Relaxed surfaces of BaRe2Si2 (Fddd)

Miller indices refer to the conventional cell with roughly a = 6.5 Å, b = 10.4 Å, c = 12.4 Å. A slab's termination, or an adsorbate's site, needn't be the most stable one. Unless it was free, the lattice is the bulk crystal's, which may come from another functional.

A (111) slab (6 Ba, 12 Re and 12 Si atoms), relaxed in r2SCAN:
30
Lattice="6.2722 0 0 -1.8342 6.6308 0 0 0 29.9651" pbc="T T F"
Ba 3.3 3.047 7.917
Si 1.516 5.965 8.159
Si 0.146 1.842 8.978
Re 0.137 4.204 9.337
Re 1.673 0.12 9.698
Re 4.808 0.251 9.772
Si 4.414 5.083 10.287
Re 5.058 2.829 10.907
Si 3.192 1.062 11.342
Ba 1.863 4.176 11.984
Ba 0.501 0.247 13.123
Si 5.216 3.354 13.35
Re 3.646 1.547 13.629
Si 2.157 6.1 14.807
Re 0.497 4.316 14.957
Re 3.704 4.281 15.008
Si 2.043 2.497 15.158
Re 2.389 0.42 16.337
Si -1.016 5.243 16.615
Ba 5.534 1.719 16.842
Ba 2.338 4.421 17.982
Si 2.843 0.905 18.623
Re -0.858 5.768 19.058
Si -0.213 3.514 19.678
Re 1.227 1.715 20.193
Re 4.362 1.846 20.267
Re 4.063 4.393 20.628
Si 5.889 0.124 20.987
Si 2.684 2.632 21.806
Ba 0.9 5.551 22.048
